Relaxed surfaces of CuAlO2 (R-3m)

Miller indices refer to the conventional cell with roughly a = 2.9 Å, c = 17.0 Å. A slab's termination, or an adsorbate's site, needn't be the most stable one. Unless it was free, the lattice is the bulk crystal's, which may come from another functional.

A (01-12) slab (3 Al, 3 Cu and 6 O atoms), relaxed in RPBE:
12
Lattice="2.9096 0 0 0 5.9896 0 0 0 20.0435" pbc="T T F"
O 0 2.786 7.11
Cu 0 4.619 7.585
Al 1.455 1.814 7.703
O 0 0.495 8.038
O 1.455 2.042 9.572
Al 0 0.875 10.022
Cu 1.455 3.869 10.022
O 1.455 5.697 10.471
O 0 1.254 12.006
Al 1.455 5.925 12.34
Cu 0 3.12 12.458
O 0 4.953 12.934

A (01-12) slab with O added as an adsorbate (6 Al, 6 Cu and 13 O atoms, net moment 2 μB), relaxed in RPBE with the first 14 atoms held:
25
Lattice="5.8191 0 0 0 5.9896 0 0 0 20.0435" pbc="T T F"
O 0 2.786 5.86
O 2.91 2.786 5.86
Cu 0 4.619 6.335
Cu 2.91 4.619 6.335
Al 1.455 1.814 6.453
Al 4.364 1.814 6.453
O 0 0.495 6.788
O 2.91 0.495 6.788
O 1.455 2.042 8.322
O 4.364 2.042 8.322
Al 0 0.875 8.772
Al 2.91 0.875 8.772
Cu 1.455 3.869 8.772
Cu 4.364 3.869 8.772
O 1.454 5.661 9.194
O 4.364 5.7 9.248
O 0.098 1.266 10.662
O 2.811 1.266 10.661
Al 1.455 5.886 11.076
Al 4.365 0.193 11.326
Cu 3.046 3.01 11.55
Cu 5.678 3.009 11.557
O 2.923 4.957 11.707
O 5.806 4.956 11.708
O 4.363 1.878 12.495

A (01-12) slab with O added as an adsorbate (6 Al, 6 Cu and 13 O atoms), relaxed in RPBE with the first 14 atoms held:
25
Lattice="5.8191 0 0 0 5.9896 0 0 0 20.0435" pbc="T T F"
O 0 2.786 5.86
O 2.91 2.786 5.86
Cu 0 4.619 6.335
Cu 2.91 4.619 6.335
Al 1.455 1.814 6.453
Al 4.364 1.814 6.453
O 0 0.495 6.788
O 2.91 0.495 6.788
O 1.455 2.042 8.322
O 4.364 2.042 8.322
Al 0 0.875 8.772
Al 2.91 0.875 8.772
Cu 1.455 3.869 8.772
Cu 4.364 3.869 8.772
O 4.362 5.697 9.215
O 1.466 5.7 9.27
O 5.79 1.228 10.69
O 2.919 1.301 10.768
Al 4.342 0.018 11.075
Al 1.506 0.033 11.217
Cu 2.952 3.156 11.197
Cu 0.008 3.012 11.26
O 5.759 4.849 11.561
O 2.972 4.967 11.636
O 0.502 5.701 12.762

A (01-12) slab (6 Al, 6 Cu and 12 O atoms), relaxed in RPBE with the first 14 atoms held:
24
Lattice="5.8191 0 0 0 5.9896 0 0 0 20.0435" pbc="T T F"
O 0 2.786 5.86
O 2.91 2.786 5.86
Cu 0 4.619 6.335
Cu 2.91 4.619 6.335
Al 1.455 1.814 6.453
Al 4.364 1.814 6.453
O 0 0.495 6.788
O 2.91 0.495 6.788
O 1.455 2.042 8.322
O 4.364 2.042 8.322
Al 0 0.875 8.772
Al 2.91 0.875 8.772
Cu 1.455 3.869 8.772
Cu 4.364 3.869 8.772
O 1.455 5.697 9.222
O 4.364 5.697 9.222
O 0 1.253 10.757
O 2.91 1.253 10.757
Al 1.455 5.924 11.091
Al 4.364 5.924 11.091
Cu 0 3.118 11.211
Cu 2.91 3.118 11.211
O 0 4.951 11.685
O 2.91 4.951 11.685

A (01-12) slab with Cl added as an adsorbate (6 Al, 1 Cl, 6 Cu and 12 O atoms, net moment 1 μB), relaxed in RPBE with the first 14 atoms held:
25
Lattice="5.8191 0 0 0 5.9896 0 0 0 20.0435" pbc="T T F"
O 0 2.786 5.86
O 2.91 2.786 5.86
Cu 0 4.619 6.335
Cu 2.91 4.619 6.335
Al 1.455 1.814 6.453
Al 4.364 1.814 6.453
O 0 0.495 6.788
O 2.91 0.495 6.788
O 1.455 2.042 8.322
O 4.364 2.042 8.322
Al 0 0.875 8.772
Al 2.91 0.875 8.772
Cu 1.455 3.869 8.772
Cu 4.364 3.869 8.772
O 1.455 5.694 9.23
O 4.364 5.677 9.172
O 2.965 1.274 10.662
O 5.764 1.275 10.662
Al 4.365 5.921 11.052
Al 1.455 0.094 11.303
Cu 2.917 3.094 11.302
Cu 5.81 3.096 11.294
O 2.92 4.95 11.639
O 5.809 4.951 11.638
Cl 1.459 1.595 13.166
